Relaxed structures from a DFT study of the reaction Cl* + H* → HCl(g) (recombinative desorption) at neighbouring atoms of two dimers in one row (Si-Cl and Si-H) on otherwise clean Si(001)-2×1, calculated in a cell of four dimers

They can include metastable forms and reference structures, such as a clean host or a free molecule. Learned potentials proposed many of the starting structures, and made any amorphous part.

A slab (ClH17Si56), relaxed in r2SCAN+rVV10 with the first 32 atoms held:
74
Lattice="10.8716 0 0 0 10.8716 0 0 0 22.5" pbc="T T F"
H 1.917 0.801 6
H 7.353 0.801 6
H 0.801 1.917 6
H 6.237 1.917 6
H 4.635 3.519 6
H 10.07 3.519 6
H 3.519 4.635 6
H 8.955 4.635 6
H 1.917 6.237 6
H 7.353 6.237 6
H 0.801 7.353 6
H 6.237 7.353 6
H 4.635 8.955 6
H 10.07 8.955 6
H 3.519 10.07 6
H 8.955 10.07 6
Si 2.718 0 6.968
Si 8.154 0 6.968
Si 0 2.718 6.968
Si 5.436 2.718 6.968
Si 2.718 5.436 6.968
Si 8.154 5.436 6.968
Si 0 8.154 6.968
Si 5.436 8.154 6.968
Si 4.077 1.359 8.327
Si 9.513 1.359 8.327
Si 1.359 4.077 8.327
Si 6.795 4.077 8.327
Si 4.077 6.795 8.327
Si 9.513 6.795 8.327
Si 1.359 9.513 8.327
Si 6.795 9.513 8.327
Si 5.454 0.017 9.683
Si 8.113 2.678 9.681
Si 2.76 2.754 9.68
Si 0.01 5.443 9.683
Si 5.425 5.435 9.693
Si 2.679 8.11 9.68
Si 8.184 8.194 9.682
Si 10.861 10.856 9.679
Si 1.376 1.374 10.946
Si 9.485 4.065 10.948
Si 4.075 9.485 10.935
Si 6.81 6.83 10.975
Si 6.779 1.347 11.139
Si 4.095 4.089 11.126
Si 1.344 6.77 11.13
Si 9.526 9.529 11.119
Si 10.87 2.714 12.271
Si 8.137 5.422 12.28
Si 5.41 8.168 12.312
Si 2.734 10.86 12.25
Si 8.171 0.006 12.532
Si 5.455 2.744 12.541
Si 2.71 5.414 12.533
Si 10.841 8.128 12.514
Si 1.426 9.539 13.738
Si 3.944 1.371 13.759
Si 9.494 1.521 13.807
Si 1.352 3.922 13.799
Si 6.918 4.137 13.802
Si 4.156 6.823 13.776
Si 9.356 6.783 13.802
Si 6.865 9.361 13.819
Si 0.686 0.733 14.523
Si 10.153 4.727 14.523
Si 4.895 10.281 14.546
Si 5.988 5.96 14.981
Si 3.225 8.633 14.952
Si 2.288 2.262 15.23
Si 8.567 3.176 15.234
Si 7.706 7.672 15.257
H 2.943 8.418 16.398
Cl 5.317 5.342 16.859

A slab (ClH17Si56), relaxed in r2SCAN+rVV10 with the first 32 atoms held:
74
Lattice="10.8716 0 0 0 10.8716 0 0 0 22.5" pbc="T T F"
H 1.917 0.801 6
H 7.353 0.801 6
H 0.801 1.917 6
H 6.237 1.917 6
H 4.635 3.519 6
H 10.07 3.519 6
H 3.519 4.635 6
H 8.955 4.635 6
H 1.917 6.237 6
H 7.353 6.237 6
H 0.801 7.353 6
H 6.237 7.353 6
H 4.635 8.955 6
H 10.07 8.955 6
H 3.519 10.07 6
H 8.955 10.07 6
Si 2.718 0 6.968
Si 8.154 0 6.968
Si 0 2.718 6.968
Si 5.436 2.718 6.968
Si 2.718 5.436 6.968
Si 8.154 5.436 6.968
Si 0 8.154 6.968
Si 5.436 8.154 6.968
Si 4.077 1.359 8.327
Si 9.513 1.359 8.327
Si 1.359 4.077 8.327
Si 6.795 4.077 8.327
Si 4.077 6.795 8.327
Si 9.513 6.795 8.327
Si 1.359 9.513 8.327
Si 6.795 9.513 8.327
Si 5.474 0.026 9.683
Si 2.725 2.728 9.684
Si 8.138 2.707 9.677
Si 5.392 5.398 9.679
Si 0.035 5.478 9.678
Si 2.719 8.142 9.694
Si 8.172 8.174 9.684
Si 10.833 10.834 9.683
Si 9.53 4.089 10.943
Si 6.77 6.791 10.934
Si 1.352 1.329 10.953
Si 4.116 9.522 10.983
Si 6.81 1.372 11.114
Si 4.05 4.066 11.128
Si 1.368 6.816 11.122
Si 9.502 9.501 11.141
Si 8.146 5.452 12.244
Si 0 2.716 12.274
Si 5.462 8.117 12.326
Si 2.708 10.852 12.283
Si 8.159 0.025 12.531
Si 5.407 2.685 12.505
Si 2.692 5.434 12.53
Si 0.031 8.18 12.541
Si 6.823 4.135 13.724
Si 9.522 6.671 13.749
Si 4.057 1.215 13.797
Si 9.669 1.349 13.81
Si 1.197 4.083 13.799
Si 4.083 6.885 13.783
Si 1.431 9.631 13.81
Si 6.642 9.6 13.825
Si 2.006 2.02 14.521
Si 8.885 3.413 14.53
Si 7.562 7.626 14.529
Si 5.915 5.949 14.907
Si 3.235 8.703 15.019
Si 0.464 0.425 15.218
Si 10.411 5.023 15.231
Si 4.946 10.431 15.248
H 2.805 8.242 16.372
Cl 5.613 5.538 16.916

A slab (ClH17Si56), relaxed in r2SCAN+rVV10 with the first 32 atoms held:
74
Lattice="10.8716 0 0 0 10.8716 0 0 0 22.5" pbc="T T F"
H 1.917 0.801 6
H 7.353 0.801 6
H 0.801 1.917 6
H 6.237 1.917 6
H 4.635 3.519 6
H 10.07 3.519 6
H 3.519 4.635 6
H 8.955 4.635 6
H 1.917 6.237 6
H 7.353 6.237 6
H 0.801 7.353 6
H 6.237 7.353 6
H 4.635 8.955 6
H 10.07 8.955 6
H 3.519 10.07 6
H 8.955 10.07 6
Si 2.718 0 6.968
Si 8.154 0 6.968
Si 0 2.718 6.968
Si 5.436 2.718 6.968
Si 2.718 5.436 6.968
Si 8.154 5.436 6.968
Si 0 8.154 6.968
Si 5.436 8.154 6.968
Si 4.077 1.359 8.327
Si 9.513 1.359 8.327
Si 1.359 4.077 8.327
Si 6.795 4.077 8.327
Si 4.077 6.795 8.327
Si 9.513 6.795 8.327
Si 1.359 9.513 8.327
Si 6.795 9.513 8.327
Si 5.47 0.026 9.681
Si 2.729 2.73 9.685
Si 8.141 2.704 9.683
Si 5.404 5.41 9.684
Si 0.033 5.473 9.683
Si 2.702 8.135 9.685
Si 8.174 8.176 9.683
Si 10.837 10.833 9.682
Si 1.344 1.34 10.955
Si 9.52 4.096 10.954
Si 6.778 6.804 10.951
Si 4.091 9.52 10.954
Si 6.814 1.36 11.119
Si 4.059 4.072 11.121
Si 1.363 6.809 11.134
Si 9.511 9.496 11.137
Si 10.868 2.72 12.281
Si 8.164 5.474 12.266
Si 5.433 8.157 12.291
Si 2.699 10.844 12.272
Si 8.171 0.01 12.535
Si 5.438 2.713 12.497
Si 2.709 5.43 12.532
Si 0.009 8.158 12.557
Si 6.847 4.159 13.739
Si 4.041 1.267 13.756
Si 9.674 1.344 13.818
Si 1.215 4.078 13.806
Si 9.494 6.669 13.793
Si 4.135 6.869 13.767
Si 6.74 9.457 13.779
Si 1.408 9.631 13.802
Si 1.981 2.008 14.537
Si 8.909 3.417 14.532
Si 7.671 7.633 14.9
Si 5.958 5.967 14.953
Si 3.191 8.645 14.99
Si 4.904 10.325 14.95
Si 0.452 0.405 15.24
Si 10.438 5.018 15.227
H 2.844 8.27 16.39
Cl 5.427 5.397 16.881

A slab (H16Si56), relaxed in r2SCAN+rVV10 with the first 32 atoms held:
72
Lattice="10.8716 0 0 0 10.8716 0 0 0 22.5" pbc="T T F"
H 1.917 0.801 6
H 7.353 0.801 6
H 0.801 1.917 6
H 6.237 1.917 6
H 4.635 3.519 6
H 10.07 3.519 6
H 3.519 4.635 6
H 8.955 4.635 6
H 1.917 6.237 6
H 7.353 6.237 6
H 0.801 7.353 6
H 6.237 7.353 6
H 4.635 8.955 6
H 10.07 8.955 6
H 3.519 10.07 6
H 8.955 10.07 6
Si 2.718 0 6.968
Si 8.154 0 6.968
Si 0 2.718 6.968
Si 5.436 2.718 6.968
Si 2.718 5.436 6.968
Si 8.154 5.436 6.968
Si 0 8.154 6.968
Si 5.436 8.154 6.968
Si 4.077 1.359 8.327
Si 9.513 1.359 8.327
Si 1.359 4.077 8.327
Si 6.795 4.077 8.327
Si 4.077 6.795 8.327
Si 9.513 6.795 8.327
Si 1.359 9.513 8.327
Si 6.795 9.513 8.327
Si 5.465 0.024 9.686
Si 2.732 2.736 9.68
Si 8.139 2.7 9.681
Si 5.407 5.412 9.685
Si 0.038 5.475 9.681
Si 2.701 8.137 9.685
Si 8.171 8.171 9.685
Si 10.833 10.832 9.68
Si 1.344 1.346 10.938
Si 9.528 4.09 10.939
Si 6.784 6.794 10.961
Si 4.088 9.514 10.963
Si 6.81 1.36 11.124
Si 4.061 4.076 11.124
Si 1.366 6.814 11.139
Si 9.506 9.494 11.138
Si 0 2.717 12.268
Si 8.181 5.456 12.26
Si 5.436 8.153 12.303
Si 2.69 10.852 12.26
Si 8.168 0.011 12.541
Si 5.435 2.718 12.506
Si 2.703 5.424 12.54
Si 0 8.154 12.561
Si 4.015 1.283 13.75
Si 6.857 4.153 13.75
Si 9.673 1.352 13.809
Si 1.198 4.083 13.809
Si 9.507 6.641 13.796
Si 4.138 6.847 13.789
Si 6.734 9.459 13.789
Si 1.362 9.667 13.797
Si 1.954 2.015 14.537
Si 8.918 3.421 14.535
Si 7.657 7.604 14.849
Si 3.218 8.708 14.84
Si 5.997 5.983 14.91
Si 4.876 10.325 14.91
Si 0.422 0.416 15.268
Si 10.448 5.02 15.265

A slab (H16Si56), relaxed in r2SCAN+rVV10 with the first 32 atoms held:
72
Lattice="10.8716 0 0 0 10.8716 0 0 0 22.5" pbc="T T F"
H 1.917 0.801 6
H 7.353 0.801 6
H 0.801 1.917 6
H 6.237 1.917 6
H 4.635 3.519 6
H 10.07 3.519 6
H 3.519 4.635 6
H 8.955 4.635 6
H 1.917 6.237 6
H 7.353 6.237 6
H 0.801 7.353 6
H 6.237 7.353 6
H 4.635 8.955 6
H 10.07 8.955 6
H 3.519 10.07 6
H 8.955 10.07 6
Si 2.718 0 6.968
Si 8.154 0 6.968
Si 0 2.718 6.968
Si 5.436 2.718 6.968
Si 2.718 5.436 6.968
Si 8.154 5.436 6.968
Si 0 8.154 6.968
Si 5.436 8.154 6.968
Si 4.077 1.359 8.327
Si 9.513 1.359 8.327
Si 1.359 4.077 8.327
Si 6.795 4.077 8.327
Si 4.077 6.795 8.327
Si 9.513 6.795 8.327
Si 1.359 9.513 8.327
Si 6.795 9.513 8.327
Si 5.447 0.011 9.684
Si 8.108 2.673 9.681
Si 2.763 2.764 9.682
Si 0.011 5.447 9.685
Si 5.425 5.425 9.685
Si 2.672 8.108 9.682
Si 8.199 8.199 9.681
Si 10.861 10.861 9.684
Si 1.382 1.381 10.939
Si 9.49 4.054 10.94
Si 6.817 6.818 10.94
Si 4.054 9.491 10.94
Si 6.773 1.339 11.14
Si 4.096 4.098 11.141
Si 1.339 6.773 11.141
Si 9.535 9.532 11.14
Si 2.718 0 12.265
Si -0.001 2.717 12.266
Si 8.153 5.436 12.265
Si 5.436 8.155 12.265
Si 8.154 0 12.545
Si 5.435 2.717 12.548
Si 0.001 8.154 12.548
Si 2.718 5.436 12.551
Si 3.924 1.36 13.8
Si 9.511 1.508 13.799
Si 1.359 3.924 13.801
Si 6.943 4.077 13.8
Si 9.364 6.794 13.8
Si 4.077 6.947 13.801
Si 6.797 9.363 13.8
Si 1.512 9.511 13.8
Si 0.697 0.696 14.535
Si 10.167 4.73 14.529
Si 6.14 6.14 14.53
Si 4.738 10.174 14.535
Si 2.269 2.269 15.258
Si 8.595 3.159 15.255
Si 7.713 7.711 15.255
Si 3.167 8.601 15.258

A slab (H16Si56), relaxed in r2SCAN+rVV10 with the first 32 atoms held:
72
Lattice="10.8716 0 0 0 10.8716 0 0 0 22.5" pbc="T T F"
H 1.917 0.801 6
H 7.353 0.801 6
H 0.801 1.917 6
H 6.237 1.917 6
H 4.635 3.519 6
H 10.07 3.519 6
H 3.519 4.635 6
H 8.955 4.635 6
H 1.917 6.237 6
H 7.353 6.237 6
H 0.801 7.353 6
H 6.237 7.353 6
H 4.635 8.955 6
H 10.07 8.955 6
H 3.519 10.07 6
H 8.955 10.07 6
Si 2.718 0 6.968
Si 8.154 0 6.968
Si 0 2.718 6.968
Si 5.436 2.718 6.968
Si 2.718 5.436 6.968
Si 8.154 5.436 6.968
Si 0 8.154 6.968
Si 5.436 8.154 6.968
Si 4.077 1.359 8.327
Si 9.513 1.359 8.327
Si 1.359 4.077 8.327
Si 6.795 4.077 8.327
Si 4.077 6.795 8.327
Si 9.513 6.795 8.327
Si 1.359 9.513 8.327
Si 6.795 9.513 8.327
Si 5.481 0.046 9.682
Si 2.729 2.729 9.685
Si 8.142 2.707 9.685
Si 5.39 5.39 9.682
Si 0.046 5.481 9.681
Si 2.708 8.143 9.684
Si 8.164 8.164 9.684
Si 10.826 10.826 9.681
Si 1.336 1.336 10.939
Si 9.535 4.101 10.939
Si 6.771 6.773 10.939
Si 4.1 9.535 10.94
Si 6.814 1.381 11.141
Si 4.058 4.055 11.141
Si 1.382 6.814 11.139
Si 9.49 9.493 11.139
Si 0 2.718 12.265
Si 8.155 5.438 12.266
Si 5.436 8.154 12.266
Si 2.717 10.87 12.265
Si 8.152 0 12.548
Si 2.72 5.435 12.549
Si 0 8.154 12.543
Si 5.436 2.718 12.553
Si 4.075 1.206 13.803
Si 9.661 1.36 13.799
Si 1.211 4.075 13.8
Si 6.797 4.23 13.802
Si 9.516 6.646 13.798
Si 4.231 6.792 13.802
Si 6.64 9.516 13.801
Si 1.356 9.662 13.798
Si 2.01 2.009 14.531
Si 8.862 3.426 14.53
Si 7.459 7.459 14.534
Si 3.412 8.847 14.535
Si 0.437 0.438 15.255
Si 10.434 4.997 15.255
Si 5.889 5.886 15.258
Si 4.983 10.42 15.258
